Relaxed surfaces of Ta2SiV3 (P63/mmc)

Miller indices refer to the conventional cell with roughly a = 5.0 Å, c = 8.2 Å. A slab's termination, or an adsorbate's site, needn't be the most stable one. Unless it was free, the lattice is the bulk crystal's, which may come from another functional.

A (10-10) slab (12 Si, 24 Ta and 36 V atoms), relaxed in r2SCAN:
72
Lattice="8.3495 0 0 0 9.8296 0 0 0 27.669" pbc="T T F"
Si 4.134 0 7.741
Si 0.04 4.914 7.741
V 6.315 1.135 8.249
V 6.208 3.781 8.249
V 6.209 6.05 8.249
V 6.316 8.695 8.249
V 1.898 0 8.763
V 2.277 4.915 8.763
Ta 3.652 2.33 8.989
Ta 0.524 2.585 8.986
Ta 0.523 7.245 8.989
Ta 3.651 7.5 8.986
V 6.262 2.457 10.182
V 6.263 7.372 10.182
Ta 7.848 0 10.302
Ta 4.676 4.915 10.302
Ta 7.816 4.913 10.376
Ta 4.708 9.828 10.376
V 2.091 1.203 10.907
V 2.084 3.711 10.909
V 2.084 6.118 10.907
V 2.091 8.626 10.909
Si 0.009 2.459 11.708
Si 4.166 2.456 11.714
Si 0.009 7.37 11.714
Si 4.166 7.373 11.708
V 6.268 1.213 12.449
V 6.259 3.701 12.448
V 6.256 6.128 12.449
V 6.265 8.616 12.448
Ta 3.648 0.001 13.135
Ta 0.527 4.915 13.135
Ta 3.653 4.913 13.129
Ta 0.522 9.828 13.129
V 2.084 2.455 13.168
V 2.091 7.37 13.168
V 6.259 0.002 14.501
Ta 4.697 2.459 14.54
Ta 7.823 2.457 14.534
V 6.266 4.917 14.501
Ta 4.702 7.372 14.534
Ta 7.828 7.374 14.54
V 2.093 1.245 15.22
V 2.091 3.671 15.221
V 2.082 6.159 15.22
V 2.084 8.586 15.221
Si 8.34 0.002 15.955
Si 4.184 4.916 15.955
Si 8.341 4.913 15.961
Si 4.183 9.828 15.961
V 6.266 1.254 16.762
V 6.266 3.661 16.76
V 6.259 6.169 16.762
V 6.258 8.576 16.76
Ta 0.533 2.459 17.293
Ta 3.641 7.374 17.293
Ta 3.673 2.457 17.367
Ta 0.502 7.372 17.367
V 2.087 0 17.487
V 2.088 4.915 17.487
Ta 7.827 0.127 18.68
Ta 7.826 4.787 18.683
Ta 4.698 5.042 18.68
Ta 4.698 9.702 18.683
V 6.073 2.457 18.906
V 6.451 7.372 18.906
V 2.14 1.323 19.42
V 2.141 3.591 19.42
V 2.034 6.237 19.42
V 2.033 8.506 19.42
Si 8.309 2.458 19.928
Si 4.215 7.373 19.928

A (10-10) slab (6 Si, 12 Ta and 18 V atoms), relaxed in r2SCAN with the first 12 atoms held:
36
Lattice="4.9148 0 0 0 8.3495 0 0 0 26.9419" pbc="T T F"
Si 2.457 0 11.706
Si 2.457 4.175 11.706
V 1.198 6.262 12.433
V 3.717 6.262 12.433
Ta 0 0.515 13.125
Ta 0 3.66 13.125
V 2.457 2.087 13.16
Ta 2.457 4.689 14.544
V 0 6.262 14.509
Ta 2.457 7.835 14.544
V 1.259 2.087 15.236
V 3.655 2.087 15.236
Si 0 0.023 7.688
Si 0 4.151 7.688
V 1.176 6.262 8.168
V 3.738 6.262 8.168
V 0 2.087 8.829
Ta 2.457 0.476 8.891
Ta 2.457 3.699 8.891
V 2.457 6.262 10.199
Ta 0 4.7 10.345
Ta 0 7.825 10.345
V 1.199 2.087 10.933
V 3.716 2.087 10.933
Si 0 0.014 15.938
Si 0 4.161 15.938
V 1.241 6.262 16.728
V 3.674 6.262 16.728
Ta 2.457 0.497 17.353
Ta 2.457 3.678 17.353
V 0 2.087 17.546
Ta 0 4.758 18.597
Ta 0 7.766 18.597
V 2.457 6.262 18.848
V 1.544 2.087 19.449
V 3.371 2.087 19.449

A (11-20) slab (10 Si, 20 Ta and 30 V atoms), relaxed in r2SCAN:
60
Lattice="8.3495 0 0 0 8.5127 0 0 0 27.1257" pbc="T T F"
V 2.087 3.68 7.589
V 6.262 4.833 7.589
V 2.087 1.479 8.495
V 6.262 7.034 8.495
Si 0 0 8.734
Si 4.175 0 8.734
Ta 4.649 2.836 8.798
Ta 7.875 2.836 8.798
Ta 0.474 5.677 8.798
Ta 3.701 5.677 8.798
V 6.262 0.686 9.802
V 2.087 3.518 9.833
V 6.262 4.995 9.833
V 2.087 7.827 9.802
Ta 0.537 1.39 11.091
Ta 3.637 1.39 11.091
V 6.262 2.774 11.096
Si 0 4.256 11.147
Si 4.175 4.256 11.147
V 2.087 5.738 11.096
Ta 4.712 7.122 11.091
Ta 7.812 7.122 11.091
V 6.262 0.731 12.294
V 2.087 7.782 12.294
V 2.087 3.527 12.389
V 6.262 4.986 12.389
Si 0 0 13.563
Si 4.175 0 13.563
V 2.087 1.421 13.563
Ta 4.694 2.82 13.563
Ta 7.83 2.82 13.563
Ta 0.519 5.693 13.563
Ta 3.655 5.693 13.563
V 6.262 7.092 13.563
V 2.087 3.527 14.736
V 6.262 4.986 14.736
V 6.262 0.731 14.832
V 2.087 7.782 14.832
Ta 0.537 1.39 16.035
Ta 3.637 1.39 16.035
V 6.262 2.774 16.03
Si 0 4.256 15.979
Si 4.175 4.256 15.979
V 2.087 5.738 16.03
Ta 4.712 7.122 16.035
Ta 7.812 7.122 16.035
V 6.262 0.686 17.324
V 2.087 3.518 17.293
V 6.262 4.995 17.293
V 2.087 7.827 17.324
Ta 4.649 2.836 18.328
Ta 7.875 2.836 18.328
Ta 0.474 5.677 18.328
Ta 3.701 5.677 18.328
Si 0 0 18.392
Si 4.175 0 18.392
V 2.087 1.479 18.631
V 6.262 7.034 18.631
V 2.087 3.68 19.537
V 6.262 4.833 19.537

A (10-11) slab (6 Si, 12 Ta and 18 V atoms), relaxed in r2SCAN with the first 12 atoms held:
36
Lattice="4.9148 0 0 2.4574 9.3718 0 0 0 25.6441" pbc="T T F"
Ta 2.457 7.253 11.242
V 2.457 4.306 11.293
Si 2.457 1.786 11.64
Ta 4.915 5.692 12.039
V 4.915 8.638 11.988
Ta 4.915 0.684 12.671
V 1.198 3.316 13.236
V 3.717 3.316 13.236
Si 2.457 5.506 13.536
V 3.717 7.696 13.837
V 6.113 7.696 13.837
Ta 2.457 0.956 14.402
V 4.915 6.388 7.552
Ta 4.915 9.078 7.669
Si 4.915 3.543 8.028
V 4.915 1.118 8.069
Ta 2.457 7.647 8.367
Ta 2.457 2.612 8.911
V 3.671 5.264 9.387
V 6.158 5.264 9.387
Si 4.915 7.424 9.796
V 1.213 0.284 10.009
V 3.702 0.284 10.009
Ta 4.915 2.86 10.649
Ta 4.915 5.332 15.041
V 4.915 2.359 15.069
Si 2.457 9.25 15.368
V 2.457 6.7 15.829
Ta 2.457 3.746 15.943
Ta 4.915 8.169 16.398
V 1.211 1.346 17.057
V 3.704 1.346 17.057
Si 4.915 3.645 17.188
V 3.742 5.83 17.59
V 6.088 5.83 17.59
Ta 2.457 8.438 17.887

A (11-22) slab (10 Si, 20 Ta and 30 V atoms), relaxed in r2SCAN with the first 22 atoms held:
60
Lattice="8.5127 0 0 0 9.6886 0 0 0 24.6909" pbc="T T F"
Si 0 1.105 10.627
V 7.786 3.542 10.6
Si 4.256 5.949 10.627
V 4.983 8.387 10.6
V 3.529 3.511 10.653
V 0.727 8.356 10.653
Ta 5.675 1.548 10.888
Ta 7.094 6.392 10.888
V 1.454 2.903 11.685
V 2.802 7.748 11.685
Ta 5.675 4.259 12.483
Ta 7.094 9.103 12.483
V 3.529 2.296 12.718
Si 0 4.702 12.744
V 0.727 7.14 12.718
Si 4.256 9.547 12.744
V 7.786 2.265 12.771
V 4.983 7.109 12.771
Ta 1.419 0.301 13.005
Ta 2.838 5.146 13.005
V 5.71 1.657 13.803
V 7.059 6.501 13.803
V 2.553 0.495 7.617
V 1.703 5.339 7.617
V 0.909 0.005 8.369
Ta 7.037 1.993 8.441
V 3.347 4.849 8.369
Ta 5.732 6.837 8.441
V 7.774 4.716 8.462
V 4.995 9.56 8.462
Si 4.213 2.226 8.621
Si 0.044 7.071 8.621
Ta 1.385 2.811 8.868
Ta 2.871 7.655 8.868
V 5.7 4.225 9.414
V 7.069 9.069 9.414
Ta 2.845 0.641 10.41
Ta 1.411 5.485 10.41
Ta 1.422 3.01 14.595
Ta 2.834 7.854 14.595
Si 4.236 3.455 14.836
Si 0.021 8.299 14.836
V 3.545 0.989 14.939
V 7.81 1.006 14.862
V 0.711 5.834 14.939
V 4.959 5.85 14.862
Ta 7.054 3.908 15.14
Ta 5.715 8.753 15.14
V 1.49 0.33 16.023
V 2.766 5.174 16.023
Ta 5.7 1.83 16.523
Ta 7.069 6.675 16.523
Si 0.026 2.26 16.89
Si 4.231 7.104 16.89
Ta 2.832 2.594 17.019
V 4.936 4.507 17.023
V 0.546 4.711 17.045
Ta 1.424 7.439 17.019
V 7.832 9.351 17.023
V 3.71 9.555 17.045

A (11-21) slab (10 Si, 20 Ta and 30 V atoms), relaxed in r2SCAN with the first 21 atoms held:
60
Lattice="8.5127 0 0 4.2563 8.7036 0 0 0 26.6577" pbc="T T F"
Ta 2.838 2.124 11.401
Si 8.513 2.617 11.546
Ta 5.675 3.111 11.691
V 4.983 0.277 12.106
V 9.967 4.62 12.135
V 0.727 0.259 12.165
Ta 5.675 6.129 12.58
Si 8.513 6.622 12.725
Ta 11.35 7.116 12.87
V 3.529 4.281 13.285
V 7.786 4.264 13.344
V 7.059 8.625 13.314
Ta 7.094 1.43 13.758
Si 4.256 1.923 13.904
Ta 1.419 2.417 14.049
V 5.71 3.926 14.493
V 4.983 8.286 14.464
V 9.24 8.269 14.522
Ta 9.931 5.435 14.937
Si 4.256 5.928 15.082
Ta 7.094 6.422 15.227
V 9.043 1.778 7.609
Ta 5.656 7.637 8.092
Si 8.413 7.911 8.145
Ta 11.333 8.497 8.366
V 2.792 1.349 8.468
V 7.925 5.498 8.507
V 3.513 5.813 8.536
Ta 7.064 2.815 9.169
Si 4.241 3.323 9.278
Ta 9.936 3.745 9.43
V 5.734 5.388 9.65
V 0.725 0.985 9.733
V 4.926 0.965 9.709
Ta 9.953 6.817 10.19
Si 4.255 7.333 10.405
Ta 7.08 7.832 10.543
V 7.795 4.988 10.843
V 3.532 5.008 10.942
V 7.032 0.626 10.964
V 7.797 3.561 15.654
V 11.288 7.921 15.657
V 3.52 3.564 15.762
Ta 2.84 0.718 16.112
Si 8.492 1.214 16.244
Ta 5.657 1.745 16.374
V 4.991 7.561 16.911
V 9.192 7.593 16.915
V 9.962 3.158 17.034
Ta 5.681 4.764 17.271
Si 8.499 5.259 17.303
Ta 11.307 5.753 17.458
V 3.529 2.992 18.091
V 7.625 2.778 18.205
V 7.079 7.199 18.174
Ta 7.102 0.02 18.292
Si 4.256 0.65 18.517
Ta 1.434 0.846 18.572
V 5.913 2.591 19.031
V 4.802 6.739 19.035

A (20-21) slab (10 Si, 20 Ta and 30 V atoms), relaxed in r2SCAN with the first 20 atoms held:
60
Lattice="4.9148 0 0 2.4574 17.2329 0 0 0 24.7404" pbc="T T F"
Si 4.915 16.182 10.543
V 2.457 5.376 10.681
V 3.655 13.979 10.732
V 6.174 13.979 10.732
Ta 2.457 11.287 10.76
Ta 4.915 6.891 11.104
Si 2.457 2.994 11.574
Ta 2.457 16.33 12.045
V 3.717 9.242 12.417
V 6.113 9.242 12.417
Ta 4.915 11.934 12.389
V 2.457 0.612 12.468
Si 2.457 7.04 12.606
V 2.457 13.467 12.743
Ta 4.915 2.145 12.822
V 1.198 4.837 12.795
V 3.717 4.837 12.795
Ta 4.915 14.982 13.166
Si 2.457 11.085 13.637
Ta 4.915 7.188 14.107
Si 4.915 3.857 7.688
Ta 2.457 0.143 8.107
V 4.915 1.515 8.247
V 1.543 10.357 8.311
V 3.371 10.357 8.311
Ta 2.457 13.112 8.466
V 4.915 14.597 8.569
Ta 2.457 3.19 8.743
V 1.166 5.839 8.657
V 3.749 5.839 8.657
Si 4.915 8.061 8.675
Ta 2.457 16.014 9.105
Si 4.915 12.175 9.488
Ta 2.457 8.224 9.933
V 1.211 1.157 10.3
V 3.704 1.157 10.3
Ta 4.915 3.837 10.388
V 4.915 9.806 10.38
Ta 2.457 2.794 14.415
V 1.251 0.073 14.49
V 3.664 0.073 14.49
V 2.457 8.684 14.619
Si 2.457 15.124 14.654
V 4.915 4.281 14.842
Ta 4.915 10.242 14.872
V 3.702 12.924 14.88
V 6.127 12.924 14.88
Ta 2.457 5.854 15.304
Si 4.915 1.899 15.705
Ta 4.915 15.254 16.093
Ta 2.457 10.954 16.369
Si 4.915 6.049 16.543
V 3.756 8.287 16.517
V 6.073 8.287 16.517
Ta 2.457 0.958 16.727
V 2.457 16.695 16.654
V 1.542 3.713 16.891
V 3.373 3.713 16.891
V 4.915 12.277 16.86
Ta 2.457 13.85 17.057

A (0001) slab (4 Si, 8 Ta and 12 V atoms), relaxed in r2SCAN with the first 8 atoms held:
24
Lattice="4.9148 0 0 -2.4574 4.2563 0 0 0 30.0262" pbc="T T F"
Si 0 0 12.139
Ta 0 2.838 12.654
V 1.259 0.727 14.227
V 3.655 0.727 14.227
V 2.457 2.802 14.227
Ta 0 2.838 15.8
Si 0 0 16.314
Ta 2.457 1.419 16.829
Ta 0 2.838 7.729
Si 0 0 7.886
Ta 2.457 1.419 8.552
V 0 1.448 10.066
V -1.203 3.532 10.066
V 1.203 3.532 10.066
Ta 2.457 1.419 11.636
V 0 1.455 18.395
V -1.197 3.529 18.395
V 1.197 3.529 18.395
Ta 2.457 1.419 19.982
Si 0 0 20.486
Ta 0 2.838 21.034
V 1.256 0.725 22.518
V 3.659 0.725 22.518
V 2.457 2.807 22.518

A (21-30) slab (14 Si, 28 Ta and 42 V atoms), relaxed in r2SCAN:
84
Lattice="8.3495 0 0 0 13.0033 0 0 0 25.6249" pbc="T T F"
V 6.262 5.479 7.601
Ta 4.819 12.025 7.727
Ta 7.706 12.025 7.727
V 2.087 4.404 7.81
V 2.087 10.907 7.824
V 6.262 7.833 8.086
Si 0.018 9.316 8.075
Si 4.157 9.316 8.075
V 6.262 1.441 8.18
V 2.087 12.807 8.327
Ta 0.464 6.555 8.639
Ta 3.711 6.555 8.639
V 6.262 10.179 9.006
V 2.087 2.378 9.149
Ta 4.678 3.734 9.149
Ta 7.846 3.734 9.149
V 2.087 8.818 9.257
Si 4.191 0.921 9.636
Si 8.333 0.921 9.636
V 6.262 6.073 9.781
V 6.262 12.515 9.921
V 2.087 4.631 10.035
Ta 0.519 11.158 10.161
Ta 3.656 11.158 10.161
V 6.262 1.907 10.681
Ta 4.711 8.388 10.652
Ta 7.814 8.388 10.652
V 2.087 0.498 10.922
V 2.087 7.023 10.884
Si 4.176 5.583 11.21
Si 8.348 5.583 11.21
V 6.262 4.171 11.504
V 6.262 10.686 11.476
Ta 0.527 2.774 11.732
Ta 3.647 2.774 11.732
V 2.087 9.27 11.687
Ta 4.7 0.008 12.273
Ta 7.824 0.008 12.273
V 6.262 6.536 12.33
V 2.087 11.646 12.543
V 2.087 5.091 12.578
Si 0 10.217 12.812
Si 4.175 10.217 12.812
V 6.262 2.339 13.047
V 6.262 8.787 13.082
V 2.087 0.894 13.295
Ta 0.525 7.422 13.352
Ta 3.649 7.422 13.352
Ta 4.702 4.657 13.893
Ta 7.822 4.657 13.893
V 6.262 11.164 13.938
V 2.087 3.259 14.121
V 2.087 9.748 14.149
Si 0.001 1.848 14.415
Si 4.173 1.848 14.415
V 6.262 0.407 14.741
V 6.262 6.933 14.703
V 2.087 5.523 14.944
Ta 0.536 12.046 14.973
Ta 3.639 12.046 14.973
Ta 4.693 9.276 15.464
Ta 7.831 9.276 15.464
V 6.262 2.8 15.59
V 2.087 7.918 15.704
V 2.087 1.358 15.844
Si 0.016 6.51 15.989
Si 4.159 6.51 15.989
V 6.262 11.616 16.368
Ta 0.504 3.696 16.476
Ta 3.671 3.696 16.476
V 6.262 5.053 16.476
V 2.087 10.255 16.619
Ta 4.639 0.876 16.986
Ta 7.886 0.876 16.986
V 6.262 7.626 17.298
V 2.087 5.99 17.445
Si 4.193 11.118 17.55
Si 8.331 11.118 17.55
V 2.087 12.601 17.539
V 6.262 3.026 17.815
V 6.262 9.527 17.801
Ta 0.644 8.409 17.898
Ta 3.531 8.409 17.898
V 2.087 1.951 18.024

A (10-12) slab (8 Si, 16 Ta and 24 V atoms), relaxed in r2SCAN with the first 18 atoms held:
48
Lattice="4.9148 0 0 0 11.9239 0 0 0 26.442" pbc="T T F"
V 1.259 3.866 11.069
V 3.655 3.866 11.069
Ta 0 1.258 11.424
V 2.457 9.309 11.578
Si 0 5.847 12.05
Si 2.457 11.809 12.05
V 2.457 2.384 12.522
Ta 0 10.435 12.676
V 1.259 7.827 13.031
V 3.655 7.827 13.031
Ta 2.457 5.194 13.411
Ta 0 3.461 13.67
V 1.198 0.827 14.049
V 3.717 0.827 14.049
Ta 2.457 10.143 14.404
V 0 6.27 14.558
Si 2.457 2.808 15.03
Si 0 8.77 15.03
Ta 2.457 11.172 7.711
Ta 0 9.575 7.97
V 1.274 6.881 8.066
V 3.641 6.881 8.066
V 0 0.447 8.422
Ta 2.457 4.379 8.628
Si 0 2.848 9.126
Si 2.457 8.852 9.128
V 0 5.451 9.493
Ta 2.457 1.516 9.682
V 1.201 10.878 10.058
V 3.714 10.878 10.058
Ta 0 8.235 10.448
Ta 2.457 6.501 10.69
V 0 11.231 15.496
Ta 2.457 7.399 15.657
V 1.203 4.781 15.992
V 3.712 4.781 15.992
Ta 0 2.184 16.345
Ta 2.457 0.425 16.678
V 1.261 9.692 17.063
V 3.654 9.692 17.063
Ta 0 7.164 17.334
V 2.457 3.235 17.594
Si 2.457 5.792 17.945
Si 0 11.812 17.865
Ta 0 4.383 18.398
V 2.457 8.169 18.454
V 0.99 1.881 18.979
V 3.924 1.881 18.979

A (20-23) slab (14 Si, 28 Ta and 42 V atoms), relaxed in r2SCAN with the first 29 atoms held:
84
Lattice="4.9148 0 0 2.4574 21.0215 0 0 0 26.6212" pbc="T T F"
Ta 2.457 6.18 11.425
Ta 2.457 20.482 11.646
Ta 2.457 11.22 11.707
Si 2.457 15.851 11.676
Ta 4.915 4.5 11.927
V 4.915 7.408 12.409
V 3.717 17.951 12.367
V 6.113 17.951 12.367
Si 4.915 9.949 12.522
V 4.915 12.49 12.634
V 1.198 1.947 12.677
V 3.717 1.947 12.677
Ta 4.915 15.398 13.116
Ta 2.457 8.678 13.336
Si 2.457 4.047 13.367
Ta 4.915 20.438 13.398
Ta 2.457 13.718 13.618
V 1.198 6.147 14.057
V 3.717 6.147 14.057
V 2.457 16.626 14.099
Si 2.457 19.167 14.212
V 4.915 0.687 14.325
V 3.655 11.166 14.367
V 6.174 11.166 14.367
Ta 4.915 3.594 14.807
Ta 4.915 17.896 15.027
Ta 4.915 8.634 15.088
Si 4.915 13.265 15.058
Ta 2.457 1.915 15.309
Si 4.915 2.931 7.642
V 4.915 5.981 7.624
V 3.918 16.224 7.637
V 5.911 16.224 7.637
Ta 4.915 8.604 8.244
Si 4.915 18.365 8.434
Ta 2.457 2.156 8.455
Ta 4.915 13.819 8.542
Ta 2.457 7.091 8.664
V 2.457 10.022 8.895
V 3.703 20.561 8.967
V 6.127 20.561 8.967
V 1.226 4.558 9.21
V 3.689 4.558 9.21
Si 2.457 12.488 9.21
V 2.457 15.094 9.2
Ta 2.457 18.04 9.667
Si 4.915 6.602 10.032
Ta 4.915 11.22 9.957
Ta 4.915 1.989 10.123
Ta 4.915 16.302 10.275
V 1.25 8.764 10.636
V 3.665 8.764 10.636
V 4.915 19.253 10.731
Si 2.457 0.75 10.845
V 2.457 3.293 10.926
V 3.721 13.772 10.991
V 6.108 13.772 10.991
V 3.653 15.347 15.739
V 6.176 15.347 15.739
V 2.457 4.828 15.835
Si 2.457 7.395 15.849
V 2.457 9.884 15.987
V 3.707 20.356 16.093
V 6.123 20.356 16.093
Ta 2.457 12.818 16.458
Si 4.915 1.502 16.68
Ta 4.915 6.143 16.652
Ta 2.457 17.899 16.776
Ta 4.915 11.084 17.059
V 1.229 3.545 17.515
V 3.686 3.545 17.515
V 4.915 14.023 17.534
Si 4.915 16.631 17.526
V 1.239 8.541 17.762
V 3.676 8.541 17.762
V 4.915 19.102 17.818
Ta 2.457 1.038 18.047
Ta 2.457 6.099 18.165
Ta 2.457 15.297 18.188
Si 2.457 10.747 18.295
Ta 2.457 20.533 18.485
V 4.915 2.033 19.082
V 3.455 12.887 19.092
V 6.375 12.887 19.092

A (11-23) slab (12 Si, 24 Ta and 36 V atoms), relaxed in r2SCAN with the first 29 atoms held:
72
Lattice="8.5127 0 0 4.2563 11.1384 0 0 0 25.9297" pbc="T T F"
Ta 5.675 0.262 10.991
V 3.529 2.234 11.134
V 7.786 2.275 11.088
V 7.059 7.824 11.111
Ta 9.931 4.247 11.231
Si 4.256 4.632 11.572
Ta 7.094 5.018 11.912
V 1.454 1.441 12.032
V 4.983 7.031 12.009
V 9.24 6.99 12.055
Ta 11.35 9.003 12.152
Si 8.513 9.388 12.493
Ta 5.675 9.774 12.833
V 3.529 0.648 12.93
V 7.786 0.608 12.976
V 2.802 6.197 12.953
Ta 5.675 2.62 13.073
Si 8.513 3.006 13.414
Ta 2.838 3.392 13.754
V 4.983 5.364 13.897
V 9.24 5.404 13.851
V 9.967 10.953 13.874
Ta 7.094 7.376 13.994
Si 4.256 7.762 14.335
Ta 9.931 8.148 14.676
V 7.059 4.571 14.795
V 7.786 10.12 14.818
V 12.042 10.16 14.773
Ta 1.419 0.994 14.915
V 3.234 5.52 7.522
Ta 9.989 7.659 7.795
Si 4.244 7.8 7.999
V 10.067 4.89 8.186
V 8.925 10.161 8.272
V 5.012 10.363 8.342
Ta 7.062 8.208 8.443
Ta 7.083 1.13 8.67
Si 4.282 1.4 8.887
V 7.845 3.838 9.179
V 11.283 9.548 9.183
Ta 1.389 1.885 9.26
V 3.527 3.83 9.267
Ta 5.625 5.902 9.484
Si 8.504 6.236 9.743
V 5.745 3.098 10.131
Ta 2.836 6.674 10.15
V 4.971 8.68 10.206
V 9.234 8.678 10.159
Ta 7.036 10.646 10.282
Si 4.237 11.022 10.657
Si 4.248 1.37 15.258
Ta 7.086 1.781 15.548
V 4.968 3.742 15.692
V 9.242 3.728 15.737
Ta 2.831 5.732 15.755
V 5.725 9.3 15.788
Si 8.495 6.142 16.176
Ta 5.63 6.502 16.427
V 3.49 8.571 16.633
V 7.808 8.53 16.715
Ta 9.892 10.488 16.692
V 2.81 2.855 16.78
Si 4.224 11.025 17.027
Ta 2.792 0.073 17.242
Ta 7.078 4.089 17.511
V 9.164 2.196 17.601
V 5.126 2.021 17.685
V 10.036 7.526 17.71
Si 4.257 4.677 17.898
Ta 10.034 4.779 18.121
V 6.788 1.43 18.328
V 3.244 6.924 18.39

A (10-13) slab (10 Si, 20 Ta and 30 V atoms), relaxed in r2SCAN with the first 19 atoms held:
60
Lattice="4.9148 0 0 2.4574 15.2565 0 0 0 26.3334" pbc="T T F"
V 3.655 13.445 11.129
V 6.174 13.445 11.129
Ta 2.457 0.816 11.29
V 4.915 4.644 11.895
Si 2.457 8.132 12.109
V 4.915 11.62 12.322
Ta 4.915 0.191 12.928
V 1.259 2.819 13.089
V 3.655 2.819 13.089
Ta 2.457 5.475 13.231
Ta 4.915 7.226 13.316
Si 4.915 13.979 13.273
V 3.717 9.883 13.458
V 6.113 9.883 13.458
Ta 2.457 12.51 13.619
V 2.457 1.082 14.225
Si 4.915 4.569 14.438
V 2.457 8.057 14.652
Ta 4.915 11.886 15.257
Si 2.457 14.964 7.632
V 2.457 3.516 7.702
V 3.716 9.943 8.402
V 6.114 9.943 8.402
Ta 4.915 7.368 8.479
V 1.25 1.757 8.749
V 3.665 1.757 8.749
Si 2.457 5.768 8.661
Ta 4.915 14.378 8.75
Ta 2.457 12.604 8.76
Ta 4.915 4.338 8.991
V 2.457 8.239 9.527
Si 4.915 11.709 9.763
V 2.457 15.232 10.065
Ta 2.457 3.757 10.587
V 1.191 6.412 10.76
V 3.724 6.412 10.76
Si 4.915 2.321 10.924
Ta 4.915 9.06 10.895
Ta 2.457 10.796 10.986
V 3.663 14.503 15.413
V 6.167 14.503 15.413
Ta 4.915 1.896 15.56
Ta 2.457 3.637 15.65
Si 2.457 10.428 15.606
V 1.268 6.287 15.789
V 3.647 6.287 15.789
Ta 4.915 8.937 15.929
Si 2.457 1.01 16.735
V 2.457 12.738 16.666
V 4.915 4.456 17.018
Ta 2.457 8.367 17.536
Ta 4.915 13.636 17.731
Ta 4.915 0.117 17.761
V 3.742 10.919 17.759
V 6.087 10.919 17.759
Si 4.915 6.939 17.883
V 1.252 2.734 18.141
V 3.663 2.734 18.141
Ta 2.457 5.325 18.063
V 4.915 9.23 18.804

A (20-21) slab (20 Si, 40 Ta and 60 V atoms), relaxed in r2SCAN:
120
Lattice="9.8296 0 0 2.4574 17.2329 0 0 0 25.2112" pbc="T T F"
Si 9.831 3.898 7.714
Ta 2.48 0.204 8.166
Ta 7.35 0.204 8.164
V 9.829 1.528 8.266
V 1.546 10.357 8.296
V 3.372 10.369 8.291
V 6.459 10.369 8.291
V 8.283 10.357 8.295
V 4.915 1.955 8.421
Ta 2.458 13.133 8.464
Ta 7.373 13.133 8.461
V 4.915 14.653 8.566
V 9.832 14.653 8.565
V 3.845 5.727 8.698
V 5.985 5.727 8.697
V 1.21 5.85 8.659
V 8.62 5.85 8.658
Si 4.914 8.005 8.651
Si 9.831 8.038 8.655
Ta 2.324 3.156 8.853
Ta 7.507 3.158 8.85
Ta 2.458 16.052 9.127
Ta 7.371 16.101 9.129
Si 4.917 12.191 9.465
Si 9.828 12.194 9.458
Ta 2.468 8.209 9.9
Ta 7.362 8.211 9.9
V 3.702 1.172 10.339
V 6.127 1.172 10.335
V 4.914 9.791 10.318
V 9.831 9.812 10.33
V 1.207 1.173 10.373
V 8.623 1.173 10.37
Ta 4.915 3.825 10.394
Ta 9.83 3.852 10.447
V 2.472 5.375 10.63
V 7.358 5.376 10.629
Si 4.913 16.212 10.579
Si 9.832 16.209 10.576
V 3.671 14.014 10.705
V 6.167 14.022 10.692
V 8.576 14.021 10.686
V 11.076 14.013 10.7
Ta 2.461 11.284 10.754
Ta 7.369 11.286 10.751
Ta 4.915 6.87 11.122
Ta 9.829 6.869 11.093
Si 2.45 3.009 11.644
Si 7.38 3.011 11.64
Ta 2.459 16.355 12.08
Ta 7.37 16.354 12.07
V 8.635 9.225 12.345
V 11.024 9.225 12.346
Ta 4.914 11.938 12.317
Ta 9.831 11.949 12.315
V 3.716 9.231 12.357
V 6.115 9.232 12.356
V 2.472 0.604 12.512
V 7.358 0.604 12.505
Si 2.458 7.04 12.605
Si 7.371 7.039 12.606
V 2.472 13.475 12.706
V 7.358 13.475 12.699
Ta 4.915 2.141 12.894
Ta 9.829 2.13 12.896
V 3.714 4.847 12.855
V 6.114 4.848 12.854
V 1.195 4.854 12.866
V 8.635 4.854 12.865
Ta 4.917 14.958 13.141
Ta 9.828 14.957 13.131
Si 2.45 11.068 13.572
Si 7.38 11.07 13.568
Ta 4.914 7.21 14.089
Ta 9.83 7.211 14.118
V 1.254 0.059 14.525
V 3.663 0.057 14.519
V 6.159 0.066 14.506
V 8.583 0.067 14.511
Ta 2.46 2.793 14.46
Ta 7.369 2.795 14.457
V 2.472 8.704 14.582
V 7.357 8.704 14.581
Si 2.455 15.103 14.635
Si 7.374 15.1 14.632
Ta 9.829 10.227 14.764
Ta 4.914 10.254 14.817
V 8.623 12.906 14.839
V 11.036 12.906 14.841
V 4.915 4.288 14.894
V 9.828 4.267 14.881
V 3.703 12.907 14.876
V 6.127 12.907 14.872
Ta 2.468 5.868 15.312
Ta 7.362 5.87 15.312
Si 4.912 1.888 15.746
Si 9.831 1.885 15.753
Ta 4.916 15.211 16.082
Ta 9.829 15.26 16.084
Ta 2.322 10.922 16.361
Ta 7.505 10.923 16.358
V 3.844 8.352 16.514
V 5.984 8.352 16.513
Si 9.829 6.042 16.556
Si 4.916 6.075 16.56
V 1.21 8.229 16.554
V 8.619 8.229 16.552
V 2.455 16.659 16.646
V 7.371 16.659 16.645
Ta 7.371 0.946 16.748
Ta 2.457 0.946 16.75
V 4.914 12.124 16.791
V 1.546 3.722 16.916
V 3.371 3.71 16.92
V 6.458 3.71 16.92
V 8.283 3.722 16.915
V 9.83 12.551 16.945
Ta 2.479 13.875 17.047
Ta 7.35 13.875 17.045
Si 9.828 10.181 17.497
